Relaxed surfaces of CsGe6Ni10 (P4/mmm)

Miller indices refer to the conventional cell with roughly a = 5.1 Å, c = 12.0 Å. A slab's termination, or an adsorbate's site, needn't be the most stable one. Unless it was free, the lattice is the bulk crystal's, which may come from another functional.

A (001) slab (2 Cs, 12 Ge and 20 Ni atoms), relaxed in RPBE:
34
Lattice="7.2567 0 0 0 7.2567 0 0 0 28.9804" pbc="T T F"
Cs 0 0 8.653
Ge 1.862 1.862 11.134
Ge 5.395 1.862 11.134
Ge 1.862 5.395 11.134
Ge 5.395 5.395 11.134
Ni 1.82 0 12.683
Ni 5.437 0 12.683
Ni 0 1.82 12.683
Ni 3.628 1.822 12.738
Ni 1.822 3.628 12.738
Ni 5.435 3.628 12.738
Ni 0 5.437 12.683
Ni 3.628 5.435 12.738
Ge 0 0 14.445
Ge 3.628 0 14.49
Ni 1.814 1.814 14.49
Ni 5.443 1.814 14.49
Ge 0 3.628 14.49
Ge 3.628 3.628 14.536
Ni 1.814 5.443 14.49
Ni 5.443 5.443 14.49
Ni 1.806 0 16.243
Ni 5.451 0 16.243
Ni 0 1.806 16.243
Ni 0 5.451 16.243
Ni 3.628 1.809 16.297
Ni 1.809 3.628 16.297
Ni 5.448 3.628 16.297
Ni 3.628 5.448 16.297
Ge 1.767 1.767 17.846
Ge 5.49 1.767 17.846
Ge 1.767 5.49 17.846
Ge 5.49 5.49 17.846
Cs 3.628 3.628 20.328

A (001) slab with H added as an adsorbate (2 Cs, 12 Ge, 1 H and 20 Ni atoms), relaxed in RPBE with the first 29 atoms held:
35
Lattice="7.2567 0 0 0 7.2567 0 0 0 28.9804" pbc="T T F"
Cs 0 0 7.403
Ge 1.862 1.862 9.884
Ge 5.395 1.862 9.884
Ge 1.862 5.395 9.884
Ge 5.395 5.395 9.884
Ni 1.82 0 11.433
Ni 5.437 0 11.433
Ni 0 1.82 11.433
Ni 0 5.437 11.433
Ni 3.628 1.822 11.488
Ni 1.822 3.628 11.488
Ni 5.435 3.628 11.488
Ni 3.628 5.435 11.488
Ge 0 0 13.195
Ge 3.628 0 13.24
Ni 1.814 1.814 13.24
Ni 5.443 1.814 13.24
Ge 0 3.628 13.24
Ni 1.814 5.443 13.24
Ni 5.443 5.443 13.24
Ge 3.628 3.628 13.286
Ni 1.806 0 14.993
Ni 5.451 0 14.993
Ni 0 1.806 14.993
Ni 3.628 1.809 15.047
Ni 1.809 3.628 15.047
Ni 5.448 3.628 15.047
Ni 3.628 5.448 15.047
Ni 0 5.451 14.993
Ge 5.483 5.482 16.504
Ge 1.76 1.76 16.587
Ge 5.492 1.773 16.604
Ge 1.773 5.492 16.604
H 5.527 5.52 18.092
Cs 3.515 3.515 19.109

A (001) slab with H added as an adsorbate (2 Cs, 12 Ge, 1 H and 20 Ni atoms), relaxed in RPBE with the first 29 atoms held:
35
Lattice="7.2567 0 0 0 7.2567 0 0 0 28.9804" pbc="T T F"
Cs 0 0 7.403
Ge 1.862 1.862 9.884
Ge 5.395 1.862 9.884
Ge 1.862 5.395 9.884
Ge 5.395 5.395 9.884
Ni 1.82 0 11.433
Ni 5.437 0 11.433
Ni 0 1.82 11.433
Ni 0 5.437 11.433
Ni 3.628 1.822 11.488
Ni 1.822 3.628 11.488
Ni 5.435 3.628 11.488
Ni 3.628 5.435 11.488
Ge 0 0 13.195
Ge 3.628 0 13.24
Ni 1.814 1.814 13.24
Ni 5.443 1.814 13.24
Ge 0 3.628 13.24
Ni 1.814 5.443 13.24
Ni 5.443 5.443 13.24
Ge 3.628 3.628 13.286
Ni 1.806 0 14.993
Ni 5.451 0 14.993
Ni 0 1.806 14.993
Ni 3.628 1.809 15.047
Ni 1.809 3.628 15.047
Ni 5.448 3.628 15.047
Ni 3.628 5.448 15.047
Ni 0 5.451 14.993
H 0.57 3.019 15.95
Ge 5.456 1.743 16.617
Ge 1.779 5.513 16.618
Ge 5.488 5.496 16.598
Ge 1.878 1.64 16.691
Cs 3.661 3.676 19.121

A (001) slab with H added as an adsorbate (2 Cs, 12 Ge, 1 H and 20 Ni atoms), relaxed in RPBE with the first 29 atoms held:
35
Lattice="7.2567 0 0 0 7.2567 0 0 0 28.9804" pbc="T T F"
Cs 0 0 7.403
Ge 1.862 1.862 9.884
Ge 5.395 1.862 9.884
Ge 1.862 5.395 9.884
Ge 5.395 5.395 9.884
Ni 1.82 0 11.433
Ni 5.437 0 11.433
Ni 0 1.82 11.433
Ni 0 5.437 11.433
Ni 3.628 1.822 11.488
Ni 1.822 3.628 11.488
Ni 5.435 3.628 11.488
Ni 3.628 5.435 11.488
Ge 0 0 13.195
Ge 3.628 0 13.24
Ni 1.814 1.814 13.24
Ni 5.443 1.814 13.24
Ge 0 3.628 13.24
Ni 1.814 5.443 13.24
Ni 5.443 5.443 13.24
Ge 3.628 3.628 13.286
Ni 1.806 0 14.993
Ni 5.451 0 14.993
Ni 0 1.806 14.993
Ni 3.628 1.809 15.047
Ni 1.809 3.628 15.047
Ni 5.448 3.628 15.047
Ni 3.628 5.448 15.047
Ni 0 5.451 14.993
H 0 3.349 15.635
Ge 1.811 1.719 16.633
Ge 5.446 1.719 16.633
Ge 1.788 5.517 16.616
Ge 5.469 5.517 16.616
Cs 3.628 3.643 19.119
